Relaxed structures from a DFT study of the fcc Cu(111) / 12 F atoms per nm² / fcc Cu(111) junction

They can include metastable forms and reference structures, such as a clean host or a free molecule. Learned potentials proposed many of the starting structures, and made any amorphous part.

The stack (Cu120F8), relaxed in r2SCAN under constraints:
128
Lattice="8.7591 0 0 -4.3796 7.5856 0 0 0 34" pbc="T T F"
Cu 2.92 0 6.5
Cu 7.299 0 6.5
Cu 0.73 1.264 6.5
Cu 5.109 1.264 6.5
Cu -1.46 2.529 6.5
Cu 2.92 2.529 6.5
Cu 0.73 3.793 6.5
Cu 5.109 3.793 6.5
Cu -1.46 5.057 6.5
Cu 2.92 5.057 6.5
Cu -3.65 6.321 6.5
Cu 0.73 6.321 6.5
Cu 1.46 0 8.565
Cu 5.839 0 8.565
Cu -0.73 1.264 8.565
Cu 3.65 1.264 8.565
Cu 1.46 2.529 8.565
Cu 5.839 2.529 8.565
Cu -0.73 3.793 8.565
Cu 3.65 3.793 8.565
Cu -2.92 5.057 8.565
Cu 1.46 5.057 8.565
Cu -0.73 6.321 8.565
Cu 3.65 6.321 8.565
Cu 0.011 0.004 10.619
Cu 2.199 1.262 10.619
Cu 6.582 1.265 10.622
Cu 0.017 2.528 10.618
Cu 4.393 2.531 10.625
Cu -2.181 3.793 10.625
Cu 2.202 3.793 10.623
Cu 0.016 5.058 10.618
Cu 4.393 5.056 10.625
Cu -2.177 6.322 10.622
Cu 2.199 6.325 10.619
Cu 0.011 7.582 10.619
Cu 2.939 0 12.689
Cu 7.318 0.002 12.69
Cu 0.749 1.266 12.7
Cu 5.128 1.259 12.678
Cu -1.435 2.526 12.68
Cu 2.932 2.526 12.679
Cu 0.748 3.793 12.69
Cu 5.128 3.794 12.703
Cu -1.435 5.062 12.68
Cu 2.933 5.062 12.679
Cu -3.632 6.328 12.678
Cu 0.749 6.322 12.7
Cu 1.475 0.012 14.708
Cu -0.697 1.264 14.714
Cu 3.675 1.278 14.694
Cu 1.471 2.518 14.713
Cu 5.84 2.56 14.71
Cu -0.725 3.795 14.694
Cu 3.703 3.795 14.711
Cu 5.84 5.029 14.71
Cu 1.471 5.07 14.712
Cu -0.696 6.324 14.714
Cu 3.675 6.311 14.693
Cu 1.475 7.576 14.709
F 6.552 1.3 16.319
F 2.235 3.8 16.318
F -2.209 6.3 16.319
F 0.727 1.282 16.512
F 0.727 6.321 16.511
F 3.664 1.303 16.708
F -0.779 3.802 16.709
F 3.664 6.301 16.707
Cu 4.362 0.003 18.318
Cu 8.741 0.025 18.317
Cu 2.154 1.277 18.313
Cu 6.54 1.29 18.333
Cu -0.014 2.531 18.314
Cu 4.376 2.572 18.316
Cu 2.181 3.807 18.332
Cu 6.513 3.807 18.315
Cu 4.376 5.041 18.316
Cu -0.014 5.083 18.313
Cu -2.219 6.324 18.333
Cu 2.154 6.337 18.313
Cu 2.897 0.015 20.338
Cu 7.277 0.013 20.337
Cu 0.707 1.279 20.327
Cu 5.088 1.273 20.349
Cu 2.892 2.539 20.347
Cu 7.283 2.539 20.347
Cu 0.708 3.807 20.336
Cu 5.088 3.807 20.324
Cu -1.476 5.075 20.347
Cu 2.892 5.074 20.347
Cu 0.708 6.335 20.327
Cu 5.088 6.341 20.349
Cu 1.445 0.018 22.408
Cu 5.824 0.01 22.408
Cu 3.634 1.278 22.404
Cu 8.016 1.275 22.408
Cu 1.439 2.542 22.408
Cu 5.822 2.544 22.402
Cu -0.746 3.807 22.404
Cu 3.637 3.807 22.402
Cu 1.439 5.072 22.408
Cu 5.822 5.069 22.402
Cu -0.743 6.338 22.408
Cu 3.634 6.335 22.404
Cu -0.004 0.013 24.462
Cu 4.375 0.013 24.462
Cu 2.185 1.278 24.462
Cu 6.565 1.278 24.462
Cu -0.004 2.542 24.462
Cu 4.375 2.542 24.462
Cu -2.194 3.806 24.462
Cu 2.185 3.806 24.462
Cu -0.004 5.071 24.462
Cu 4.375 5.071 24.462
Cu -2.194 6.335 24.462
Cu 2.185 6.335 24.462
Cu 2.915 0.013 26.527
Cu 7.295 0.013 26.527
Cu 0.726 1.278 26.527
Cu 5.105 1.278 26.527
Cu -1.464 2.542 26.527
Cu 2.915 2.542 26.527
Cu 0.726 3.806 26.527
Cu 5.105 3.806 26.527
Cu -1.464 5.071 26.527
Cu 2.915 5.071 26.527
Cu -3.654 6.335 26.527
Cu 0.725 6.335 26.527

The stack (Cu120F8), relaxed in r2SCAN under constraints:
128
Lattice="8.7591 0 0 -4.3796 7.5856 0 0 0 34" pbc="T T F"
Cu 2.92 0 6.5
Cu 7.299 0 6.5
Cu 0.73 1.264 6.5
Cu 5.109 1.264 6.5
Cu -1.46 2.529 6.5
Cu 2.92 2.529 6.5
Cu 0.73 3.793 6.5
Cu 5.109 3.793 6.5
Cu -1.46 5.057 6.5
Cu 2.92 5.057 6.5
Cu -3.65 6.321 6.5
Cu 0.73 6.321 6.5
Cu 1.46 0 8.565
Cu 5.839 0 8.565
Cu -0.73 1.264 8.565
Cu 3.65 1.264 8.565
Cu 1.46 2.529 8.565
Cu 5.839 2.529 8.565
Cu -0.73 3.793 8.565
Cu 3.65 3.793 8.565
Cu -2.92 5.057 8.565
Cu 1.46 5.057 8.565
Cu -0.73 6.321 8.565
Cu 3.65 6.321 8.565
Cu 0.008 -0.001 10.624
Cu 4.389 0.001 10.621
Cu 2.201 1.266 10.623
Cu 6.58 1.262 10.624
Cu 0.009 2.529 10.62
Cu 4.393 2.529 10.618
Cu -2.18 3.795 10.623
Cu 2.201 3.792 10.623
Cu 0.008 5.058 10.623
Cu 4.389 5.057 10.621
Cu -2.182 6.325 10.618
Cu 2.198 6.318 10.618
Cu 2.934 0.002 12.69
Cu 0.744 1.263 12.68
Cu 5.124 1.264 12.692
Cu -1.448 2.528 12.68
Cu 2.945 2.527 12.687
Cu 0.745 3.795 12.679
Cu 5.124 3.794 12.691
Cu -1.451 5.065 12.683
Cu 2.934 5.055 12.691
Cu -3.637 6.322 12.69
Cu 0.742 6.322 12.69
Cu 2.929 7.577 12.687
Cu 1.466 0.014 14.7
Cu -0.701 1.291 14.703
Cu 3.668 1.261 14.717
Cu 1.442 2.529 14.704
Cu 5.868 2.531 14.701
Cu -0.701 3.768 14.702
Cu 3.667 3.794 14.713
Cu 1.466 5.046 14.701
Cu -2.909 5.06 14.713
Cu -0.718 6.324 14.708
Cu 3.663 6.317 14.714
Cu 1.471 7.583 14.714
F 7.329 0.053 16.339
F 2.883 2.549 16.337
F -1.426 5.036 16.337
F 4.391 0.036 16.484
F 4.388 5.08 16.485
F 1.456 0.041 16.716
F 5.881 2.548 16.718
F 1.449 5.045 16.718
Cu 2.938 0.001 18.317
Cu 7.311 0.015 18.342
Cu 0.717 1.297 18.324
Cu 5.104 1.252 18.312
Cu -1.421 2.532 18.324
Cu 2.911 2.533 18.341
Cu 0.717 3.767 18.325
Cu 5.106 3.808 18.318
Cu -1.448 5.05 18.341
Cu 2.939 5.062 18.317
Cu 0.729 6.336 18.322
Cu 5.108 6.311 18.316
Cu 4.383 0.003 20.329
Cu 0.003 2.531 20.331
Cu 4.385 2.531 20.341
Cu 4.384 5.059 20.329
Cu -2.187 6.325 20.342
Cu 2.194 6.324 20.344
Cu 2.2 1.265 20.354
Cu 6.566 1.263 20.352
Cu -2.192 3.8 20.354
Cu 2.2 3.799 20.354
Cu 0.004 5.066 20.356
Cu -4.375 7.582 20.354
Cu 1.459 0.003 22.41
Cu 5.834 0 22.413
Cu -0.73 1.269 22.407
Cu 3.653 1.266 22.413
Cu 1.455 2.532 22.408
Cu 5.839 2.531 22.409
Cu -0.73 3.794 22.408
Cu 3.653 3.797 22.413
Cu 1.459 5.06 22.41
Cu 5.835 5.063 22.413
Cu -0.733 6.329 22.413
Cu 3.648 6.32 22.413
Cu 2.908 0.003 24.468
Cu 7.287 0.003 24.468
Cu 0.718 1.267 24.468
Cu 5.098 1.267 24.468
Cu 2.908 2.532 24.468
Cu 7.287 2.532 24.468
Cu 0.718 3.796 24.468
Cu 5.098 3.796 24.468
Cu -1.472 5.06 24.468
Cu 2.908 5.06 24.468
Cu 0.718 6.324 24.468
Cu 5.098 6.324 24.468
Cu 4.368 0.003 26.532
Cu 8.747 0.003 26.532
Cu 2.178 1.267 26.532
Cu 6.557 1.267 26.532
Cu -0.012 2.532 26.532
Cu 4.368 2.532 26.532
Cu 2.178 3.796 26.532
Cu 6.557 3.796 26.532
Cu -0.012 5.06 26.532
Cu 4.368 5.06 26.532
Cu -2.202 6.324 26.532
Cu 2.178 6.324 26.532

The stack (Cu120F8), relaxed in r2SCAN under constraints:
128
Lattice="8.7591 0 0 -4.3796 7.5856 0 0 0 34" pbc="T T F"
Cu 2.92 0 6.5
Cu 7.299 0 6.5
Cu 0.73 1.264 6.5
Cu 5.109 1.264 6.5
Cu -1.46 2.529 6.5
Cu 2.92 2.529 6.5
Cu 0.73 3.793 6.5
Cu 5.109 3.793 6.5
Cu -1.46 5.057 6.5
Cu 2.92 5.057 6.5
Cu -3.65 6.321 6.5
Cu 0.73 6.321 6.5
Cu 1.46 0 8.565
Cu 5.839 0 8.565
Cu -0.73 1.264 8.565
Cu 3.65 1.264 8.565
Cu 1.46 2.529 8.565
Cu 5.839 2.529 8.565
Cu -0.73 3.793 8.565
Cu 3.65 3.793 8.565
Cu -2.92 5.057 8.565
Cu 1.46 5.057 8.565
Cu -0.73 6.321 8.565
Cu 3.65 6.321 8.565
Cu 0.011 0 10.622
Cu 2.206 1.263 10.618
Cu 6.582 1.266 10.624
Cu 0.007 2.528 10.624
Cu 4.391 2.528 10.622
Cu -2.177 3.791 10.624
Cu 2.206 3.794 10.618
Cu 0.011 5.056 10.622
Cu 4.387 5.06 10.619
Cu -2.18 6.325 10.619
Cu 2.2 6.317 10.619
Cu 0.007 7.582 10.619
Cu 2.937 0 12.703
Cu 0.753 1.26 12.678
Cu 5.12 1.26 12.678
Cu -1.443 2.528 12.702
Cu 2.937 2.528 12.69
Cu 0.753 3.795 12.678
Cu 5.12 3.796 12.678
Cu -1.443 5.063 12.677
Cu 2.937 5.056 12.703
Cu -3.633 6.321 12.689
Cu 0.747 6.32 12.689
Cu 2.937 7.579 12.677
Cu 5.864 0.01 14.69
Cu -0.73 1.293 14.708
Cu 3.658 1.251 14.715
Cu 1.465 2.528 14.691
Cu 5.891 2.527 14.708
Cu -0.73 3.762 14.708
Cu 3.658 3.806 14.716
Cu -2.895 5.045 14.69
Cu 1.492 5.058 14.715
Cu -0.718 6.333 14.713
Cu 3.662 6.308 14.712
Cu -2.887 7.583 14.716
F -0.002 0.023 16.315
F 4.428 2.524 16.314
F 0.002 5.027 16.315
F -1.446 7.584 16.549
F 2.938 5.048 16.551
F 5.878 0.036 16.694
F 1.425 2.524 16.694
F -2.878 5.011 16.693
Cu 0.006 0.006 18.331
Cu 2.207 1.255 18.318
Cu 6.598 1.283 18.328
Cu -0.018 2.521 18.328
Cu 4.408 2.521 18.33
Cu -2.161 3.76 18.328
Cu 2.207 3.787 18.318
Cu 0.006 5.037 18.331
Cu 4.389 5.053 18.318
Cu -2.178 6.317 18.321
Cu 2.201 6.311 18.321
Cu 0.01 7.575 18.318
Cu 3.663 1.256 20.341
Cu 1.483 2.521 20.345
Cu 3.663 3.786 20.341
Cu 1.473 5.048 20.342
Cu -2.913 5.058 20.346
Cu -0.719 6.314 20.342
Cu 3.661 6.314 20.342
Cu -2.907 7.58 20.342
Cu 1.467 7.57 20.346
Cu -0.717 1.255 20.352
Cu 5.85 2.521 20.351
Cu -0.717 3.787 20.352
Cu 0.738 1.258 22.409
Cu 5.117 1.255 22.408
Cu -1.454 2.521 22.412
Cu 2.93 2.521 22.414
Cu 0.738 3.784 22.409
Cu 5.117 3.787 22.408
Cu 2.926 5.049 22.411
Cu -1.455 5.05 22.408
Cu -3.644 6.317 22.414
Cu 0.735 6.311 22.414
Cu -1.453 7.579 22.411
Cu 2.925 7.577 22.408
Cu 2.185 1.257 24.467
Cu 6.565 1.257 24.467
Cu -0.004 2.521 24.467
Cu 4.375 2.521 24.467
Cu 2.185 3.785 24.467
Cu 6.565 3.785 24.467
Cu -0.004 5.05 24.467
Cu 4.375 5.05 24.467
Cu -2.194 6.314 24.467
Cu 2.185 6.314 24.467
Cu -0.004 7.578 24.467
Cu 4.375 7.578 24.467
Cu 3.645 1.257 26.532
Cu 8.025 1.257 26.532
Cu 1.455 2.521 26.532
Cu 5.835 2.521 26.532
Cu -0.734 3.785 26.532
Cu 3.645 3.785 26.532
Cu 1.455 5.05 26.532
Cu 5.835 5.05 26.532
Cu -0.734 6.314 26.532
Cu 3.645 6.314 26.532
Cu -2.924 7.578 26.532
Cu 1.455 7.578 26.532

The stack (Cu120F8), relaxed in r2SCAN under constraints:
128
Lattice="8.7591 0 0 -4.3796 7.5856 0 0 0 34" pbc="T T F"
Cu 2.92 0 6.5
Cu 7.299 0 6.5
Cu 0.73 1.264 6.5
Cu 5.109 1.264 6.5
Cu -1.46 2.529 6.5
Cu 2.92 2.529 6.5
Cu 0.73 3.793 6.5
Cu 5.109 3.793 6.5
Cu -1.46 5.057 6.5
Cu 2.92 5.057 6.5
Cu -3.65 6.321 6.5
Cu 0.73 6.321 6.5
Cu 1.46 0 8.565
Cu 5.839 0 8.565
Cu -0.73 1.264 8.565
Cu 3.65 1.264 8.565
Cu 1.46 2.529 8.565
Cu 5.839 2.529 8.565
Cu -0.73 3.793 8.565
Cu 3.65 3.793 8.565
Cu -2.92 5.057 8.565
Cu 1.46 5.057 8.565
Cu -0.73 6.321 8.565
Cu 3.65 6.321 8.565
Cu 4.391 0.002 10.624
Cu 2.2 1.264 10.621
Cu 6.578 1.266 10.623
Cu 0.009 2.525 10.618
Cu 4.389 2.532 10.618
Cu -2.179 3.793 10.621
Cu 2.199 3.792 10.623
Cu 0.011 5.055 10.623
Cu 4.392 5.058 10.623
Cu -2.175 6.321 10.618
Cu 2.2 6.321 10.618
Cu -4.367 7.584 10.623
Cu 2.936 0.002 12.692
Cu 7.316 0.002 12.678
Cu 0.747 1.262 12.691
Cu 5.121 1.274 12.686
Cu -1.446 2.529 12.691
Cu 2.934 2.528 12.691
Cu 0.742 3.783 12.685
Cu 5.126 3.795 12.692
Cu -1.443 5.055 12.692
Cu 2.936 5.056 12.678
Cu -3.622 6.321 12.687
Cu 0.744 6.322 12.679
Cu 1.482 0.004 14.717
Cu -0.722 1.252 14.697
Cu 3.661 1.268 14.715
Cu 1.476 2.522 14.716
Cu 5.856 2.535 14.716
Cu -0.718 3.789 14.715
Cu 3.658 3.806 14.697
Cu -2.897 5.054 14.717
Cu 1.491 5.083 14.701
Cu -0.699 6.322 14.699
Cu 3.635 6.322 14.7
Cu 1.491 7.561 14.701
F 5.13 1.225 16.335
F 0.75 3.833 16.335
F 5.076 6.324 16.333
F 2.188 1.272 16.517
F 6.564 3.789 16.514
F 8.003 1.225 16.703
F 3.623 3.839 16.703
F -0.697 6.322 16.704
Cu 2.892 0.013 18.32
Cu 0.713 1.277 18.323
Cu 5.095 1.26 18.34
Cu 2.898 2.531 18.323
Cu 7.278 2.544 18.322
Cu 0.716 3.814 18.34
Cu 5.093 3.798 18.323
Cu -1.488 5.063 18.322
Cu 2.883 5.091 18.337
Cu 0.739 6.33 18.338
Cu 5.074 6.33 18.338
Cu 2.883 7.57 18.337
Cu 1.437 0.01 20.346
Cu 3.628 1.27 20.346
Cu 1.44 2.537 20.347
Cu 5.82 2.537 20.347
Cu -0.752 3.804 20.346
Cu 5.817 5.064 20.346
Cu 5.818 0.01 20.36
Cu 8.012 1.283 20.352
Cu 3.632 3.792 20.353
Cu 1.438 5.064 20.36
Cu -0.764 6.331 20.351
Cu 3.63 6.33 20.358
Cu 4.361 0.007 22.416
Cu 8.742 0.011 22.414
Cu 2.174 1.272 22.417
Cu 6.554 1.274 22.415
Cu -0.015 2.541 22.42
Cu 4.364 2.533 22.42
Cu 2.175 3.8 22.415
Cu 6.553 3.802 22.417
Cu -0.018 5.067 22.415
Cu 4.362 5.063 22.414
Cu -2.211 6.33 22.42
Cu 2.174 6.33 22.42
Cu 2.914 0.008 24.474
Cu 7.293 0.008 24.474
Cu 0.724 1.272 24.474
Cu 5.103 1.272 24.474
Cu 2.914 2.537 24.474
Cu 7.293 2.537 24.474
Cu 0.724 3.801 24.474
Cu 5.103 3.801 24.474
Cu -1.466 5.065 24.474
Cu 2.914 5.065 24.474
Cu 0.724 6.329 24.474
Cu 5.103 6.329 24.474
Cu 1.454 0.008 26.538
Cu 5.833 0.008 26.538
Cu 3.644 1.272 26.538
Cu 8.023 1.272 26.538
Cu 1.454 2.537 26.538
Cu 5.833 2.537 26.538
Cu -0.736 3.801 26.538
Cu 3.644 3.801 26.538
Cu 1.454 5.065 26.538
Cu 5.833 5.065 26.538
Cu -0.736 6.329 26.538
Cu 3.644 6.329 26.538

The stack (Cu120F8), relaxed in r2SCAN under constraints:
128
Lattice="8.7591 0 0 -4.3796 7.5856 0 0 0 34" pbc="T T F"
Cu 2.92 0 6.5
Cu 7.299 0 6.5
Cu 0.73 1.264 6.5
Cu 5.109 1.264 6.5
Cu -1.46 2.529 6.5
Cu 2.92 2.529 6.5
Cu 0.73 3.793 6.5
Cu 5.109 3.793 6.5
Cu -1.46 5.057 6.5
Cu 2.92 5.057 6.5
Cu -3.65 6.321 6.5
Cu 0.73 6.321 6.5
Cu 1.46 0 8.565
Cu 5.839 0 8.565
Cu -0.73 1.264 8.565
Cu 3.65 1.264 8.565
Cu 1.46 2.529 8.565
Cu 5.839 2.529 8.565
Cu -0.73 3.793 8.565
Cu 3.65 3.793 8.565
Cu -2.92 5.057 8.565
Cu 1.46 5.057 8.565
Cu -0.73 6.321 8.565
Cu 3.65 6.321 8.565
Cu 0.008 0 10.625
Cu 4.392 0 10.623
Cu 2.206 1.265 10.618
Cu 6.582 1.262 10.625
Cu 0.012 2.528 10.622
Cu 4.388 2.531 10.619
Cu -2.179 3.797 10.619
Cu 2.2 3.789 10.619
Cu 0.008 5.054 10.619
Cu 4.391 5.057 10.622
Cu -2.174 6.32 10.618
Cu 2.203 6.323 10.625
Cu 2.937 0 12.69
Cu 7.317 0 12.702
Cu 0.753 1.267 12.679
Cu 5.121 1.268 12.679
Cu -1.442 2.534 12.678
Cu 2.937 2.528 12.699
Cu 0.748 3.792 12.689
Cu 5.128 3.792 12.689
Cu -1.442 5.057 12.7
Cu 2.937 5.051 12.678
Cu -3.626 6.318 12.679
Cu 0.742 6.317 12.679
Cu 1.465 -0.001 14.694
Cu 5.893 -0.001 14.71
Cu 8.03 1.234 14.71
Cu 3.66 1.276 14.713
Cu 1.492 2.53 14.713
Cu 5.865 2.516 14.694
Cu -0.716 3.804 14.709
Cu 3.664 3.781 14.709
Cu -2.888 5.055 14.713
Cu 1.485 5.068 14.694
Cu -0.719 6.309 14.712
Cu 3.65 6.35 14.71
F -0.001 2.497 16.32
F 4.378 5.085 16.32
F 0.056 7.584 16.318
F 2.932 2.523 16.519
F -1.448 5.058 16.518
F 5.875 2.494 16.71
F 1.495 5.088 16.71
F -2.94 7.584 16.71
Cu 6.613 1.233 18.316
Cu 2.224 1.275 18.311
Cu 0.018 2.516 18.332
Cu 4.394 2.529 18.314
Cu -2.158 3.803 18.314
Cu 2.221 3.78 18.314
Cu 0.014 5.055 18.314
Cu 4.398 5.068 18.332
Cu -2.156 6.309 18.311
Cu 2.234 6.35 18.316
Cu 0.04 7.584 18.331
Cu 4.37 7.585 18.315
Cu 2.946 2.527 20.328
Cu 0.756 3.792 20.341
Cu 5.136 3.792 20.341
Cu -1.434 5.057 20.328
Cu -1.435 7.585 20.339
Cu 2.946 7.585 20.327
Cu 0.762 1.269 20.351
Cu 5.129 1.266 20.352
Cu -1.433 2.534 20.353
Cu 2.947 5.049 20.353
Cu -3.618 6.315 20.351
Cu 0.749 6.318 20.352
Cu 2.211 1.265 22.412
Cu 6.588 1.261 22.408
Cu 0.018 2.528 22.418
Cu 4.395 2.53 22.412
Cu -2.174 3.796 22.412
Cu 2.206 3.788 22.412
Cu 0.015 5.054 22.412
Cu 4.397 5.056 22.418
Cu -2.169 6.319 22.412
Cu 2.208 6.323 22.408
Cu -4.365 7.585 22.407
Cu 0.016 7.585 22.417
Cu 1.465 -0.001 24.469
Cu 5.844 -0.001 24.469
Cu -0.725 1.264 24.469
Cu 3.654 1.264 24.469
Cu 1.465 2.528 24.469
Cu 5.844 2.528 24.469
Cu -0.725 3.792 24.469
Cu 3.654 3.792 24.469
Cu -2.915 5.056 24.469
Cu 1.465 5.056 24.469
Cu -0.725 6.321 24.469
Cu 3.654 6.321 24.469
Cu 2.924 -0.001 26.533
Cu 7.304 -0.001 26.533
Cu 0.735 1.264 26.533
Cu 5.114 1.264 26.533
Cu -1.455 2.528 26.533
Cu 2.924 2.528 26.533
Cu 0.735 3.792 26.533
Cu 5.114 3.792 26.533
Cu -1.455 5.056 26.533
Cu 2.924 5.056 26.533
Cu -3.645 6.321 26.533
Cu 0.735 6.321 26.533

The stack (Cu120F8), relaxed in r2SCAN under constraints:
128
Lattice="8.7591 0 0 -4.3796 7.5856 0 0 0 34" pbc="T T F"
Cu 2.92 0 6.5
Cu 7.299 0 6.5
Cu 0.73 1.264 6.5
Cu 5.109 1.264 6.5
Cu -1.46 2.529 6.5
Cu 2.92 2.529 6.5
Cu 0.73 3.793 6.5
Cu 5.109 3.793 6.5
Cu -1.46 5.057 6.5
Cu 2.92 5.057 6.5
Cu -3.65 6.321 6.5
Cu 0.73 6.321 6.5
Cu 1.46 0 8.565
Cu 5.839 0 8.565
Cu -0.73 1.264 8.565
Cu 3.65 1.264 8.565
Cu 1.46 2.529 8.565
Cu 5.839 2.529 8.565
Cu -0.73 3.793 8.565
Cu 3.65 3.793 8.565
Cu -2.92 5.057 8.565
Cu 1.46 5.057 8.565
Cu -0.73 6.321 8.565
Cu 3.65 6.321 8.565
Cu 0.007 0.001 10.623
Cu 4.387 0.002 10.618
Cu 2.201 1.264 10.621
Cu 6.581 1.263 10.622
Cu 0.008 2.526 10.627
Cu 4.386 2.527 10.622
Cu -2.181 3.793 10.622
Cu 2.198 3.788 10.618
Cu 0.005 5.053 10.617
Cu 4.393 5.057 10.619
Cu -2.18 6.319 10.621
Cu 2.201 6.322 10.623
Cu 0.753 1.267 12.688
Cu 5.131 1.262 12.684
Cu -1.449 2.537 12.688
Cu 2.932 2.523 12.698
Cu 0.741 3.789 12.687
Cu 5.116 3.782 12.687
Cu 2.943 5.049 12.667
Cu -1.45 5.053 12.699
Cu -3.64 6.326 12.683
Cu 0.731 6.326 12.668
Cu -1.452 7.574 12.687
Cu 2.932 7.583 12.702
Cu 1.463 5.041 14.644
Cu 1.463 0 14.718
Cu 5.861 0.016 14.716
Cu 8.029 1.243 14.698
Cu 3.654 1.259 14.681
Cu 1.487 2.526 14.731
Cu 5.856 2.519 14.718
Cu -0.725 3.802 14.73
Cu 3.659 3.77 14.722
Cu -2.907 5.047 14.682
Cu -0.735 6.308 14.723
Cu 3.672 6.336 14.715
F -0.085 2.386 16.343
F 2.071 6.122 16.301
F 4.266 0.224 16.36
F 4.631 5.08 16.357
F 2.713 2.975 16.509
F -0.984 5.097 16.504
F 1.44 0.012 16.76
F 5.85 2.518 16.758
Cu 2.149 3.761 18.343
Cu -0.032 5.021 18.343
Cu 4.354 5.038 18.349
Cu 2.154 6.286 18.32
Cu 2.161 1.243 18.377
Cu 6.551 1.208 18.37
Cu -0.038 2.489 18.354
Cu 4.327 2.503 18.359
Cu 6.541 3.77 18.376
Cu -2.211 6.277 18.36
Cu -0.029 7.567 18.351
Cu 4.317 7.555 18.37
Cu 0.693 1.237 20.393
Cu 5.068 1.233 20.385
Cu 2.886 2.489 20.375
Cu 7.268 2.498 20.393
Cu 0.697 3.765 20.36
Cu 5.068 3.763 20.383
Cu -1.504 5.024 20.375
Cu 2.884 5.023 20.361
Cu 0.692 6.288 20.362
Cu 5.076 6.285 20.385
Cu -1.492 7.55 20.384
Cu 2.88 7.548 20.362
Cu 7.993 1.227 22.446
Cu 1.428 2.5 22.442
Cu 5.806 2.495 22.443
Cu -0.758 3.763 22.442
Cu 3.612 3.759 22.439
Cu 1.427 5.025 22.434
Cu -0.761 6.285 22.442
Cu 3.613 6.288 22.436
Cu 1.428 7.55 22.437
Cu -2.954 7.551 22.443
Cu 3.614 1.231 22.452
Cu 5.807 5.022 22.452
Cu 2.164 1.23 24.499
Cu 6.544 1.23 24.499
Cu -0.025 2.494 24.499
Cu 4.354 2.494 24.499
Cu 2.164 3.759 24.499
Cu 6.544 3.759 24.499
Cu -0.025 5.023 24.499
Cu 4.354 5.023 24.499
Cu -2.215 6.287 24.499
Cu 2.164 6.287 24.499
Cu -0.025 7.551 24.499
Cu 4.354 7.551 24.499
Cu 0.705 1.23 26.564
Cu 5.084 1.23 26.564
Cu 2.894 2.494 26.564
Cu 7.274 2.494 26.564
Cu 0.705 3.759 26.564
Cu 5.084 3.759 26.564
Cu -1.485 5.023 26.564
Cu 2.894 5.023 26.564
Cu 0.705 6.287 26.564
Cu 5.084 6.287 26.564
Cu -1.485 7.551 26.564
Cu 2.894 7.551 26.564

The stack (Cu120F8), relaxed in r2SCAN under constraints:
128
Lattice="8.7591 0 0 -4.3796 7.5856 0 0 0 34" pbc="T T F"
Cu 2.92 0 6.5
Cu 7.299 0 6.5
Cu 0.73 1.264 6.5
Cu 5.109 1.264 6.5
Cu -1.46 2.529 6.5
Cu 2.92 2.529 6.5
Cu 0.73 3.793 6.5
Cu 5.109 3.793 6.5
Cu -1.46 5.057 6.5
Cu 2.92 5.057 6.5
Cu -3.65 6.321 6.5
Cu 0.73 6.321 6.5
Cu 1.46 0 8.565
Cu 5.839 0 8.565
Cu -0.73 1.264 8.565
Cu 3.65 1.264 8.565
Cu 1.46 2.529 8.565
Cu 5.839 2.529 8.565
Cu -0.73 3.793 8.565
Cu 3.65 3.793 8.565
Cu -2.92 5.057 8.565
Cu 1.46 5.057 8.565
Cu -0.73 6.321 8.565
Cu 3.65 6.321 8.565
Cu 0.01 0.002 10.624
Cu 4.39 -0.001 10.623
Cu 2.197 1.266 10.623
Cu 6.578 1.265 10.621
Cu 0.008 2.532 10.618
Cu 4.387 2.526 10.618
Cu -2.182 3.792 10.623
Cu 2.199 3.794 10.621
Cu 0.011 5.059 10.623
Cu 4.389 5.056 10.624
Cu -2.181 6.322 10.62
Cu 2.203 6.322 10.618
Cu 2.934 0.003 12.68
Cu 7.313 0.002 12.691
Cu 0.738 1.274 12.685
Cu 5.123 1.263 12.69
Cu -1.448 2.53 12.69
Cu 2.931 2.53 12.69
Cu 0.743 3.796 12.69
Cu 5.118 3.785 12.685
Cu -1.446 5.057 12.68
Cu 2.934 5.057 12.691
Cu -3.639 6.322 12.681
Cu 0.754 6.322 12.686
Cu 5.856 0.003 14.713
Cu -0.721 1.269 14.713
Cu 3.655 1.254 14.701
Cu 1.471 2.534 14.711
Cu 5.851 2.526 14.712
Cu -0.725 3.808 14.701
Cu 3.659 3.791 14.713
Cu -2.892 5.085 14.703
Cu 1.477 5.056 14.714
Cu -0.749 6.323 14.704
Cu 3.677 6.324 14.702
Cu -2.892 7.562 14.703
F 0.758 1.232 16.34
F 5.136 3.842 16.34
F 0.689 6.331 16.338
F 6.581 1.274 16.487
F 2.198 3.8 16.487
F 3.637 1.246 16.719
F -0.745 3.835 16.719
F 3.679 6.331 16.72
Cu 7.272 0.033 18.312
Cu 0.72 1.272 18.341
Cu 5.105 1.285 18.319
Cu 7.276 2.535 18.317
Cu 2.896 2.562 18.315
Cu 0.726 3.811 18.319
Cu 5.1 3.823 18.342
Cu -1.495 5.106 18.324
Cu 2.893 5.064 18.315
Cu -3.632 6.341 18.323
Cu 0.7 6.34 18.341
Cu -1.495 7.575 18.324
Cu 6.55 1.284 20.331
Cu -0.019 2.549 20.347
Cu 4.36 2.549 20.347
Cu 2.171 3.814 20.331
Cu -2.208 6.342 20.334
Cu 2.173 6.342 20.345
Cu 4.368 0.022 20.359
Cu 8.734 0.025 20.357
Cu 2.171 1.292 20.359
Cu 6.55 3.806 20.36
Cu -0.012 5.075 20.36
Cu 4.355 5.072 20.358
Cu 2.907 0.018 22.414
Cu 7.284 0.022 22.418
Cu 0.718 1.285 22.424
Cu 5.101 1.288 22.418
Cu 7.289 2.545 22.418
Cu 2.909 2.554 22.418
Cu 0.721 3.811 22.418
Cu 5.098 3.813 22.424
Cu -1.472 5.08 22.414
Cu 2.904 5.076 22.418
Cu -3.659 6.342 22.414
Cu 0.721 6.342 22.423
Cu 1.46 0.021 24.475
Cu 5.839 0.021 24.475
Cu -0.73 1.285 24.475
Cu 3.65 1.285 24.475
Cu 1.46 2.55 24.475
Cu 5.839 2.55 24.475
Cu -0.73 3.814 24.475
Cu 3.65 3.814 24.475
Cu -2.92 5.078 24.475
Cu 1.46 5.078 24.475
Cu -0.73 6.342 24.475
Cu 3.65 6.342 24.475
Cu 0 0.021 26.539
Cu 4.38 0.021 26.539
Cu 2.19 1.285 26.539
Cu 6.569 1.285 26.539
Cu 0 2.55 26.539
Cu 4.38 2.55 26.539
Cu -2.19 3.814 26.539
Cu 2.19 3.814 26.539
Cu 0 5.078 26.539
Cu 4.38 5.078 26.539
Cu -2.19 6.342 26.539
Cu 2.19 6.342 26.539
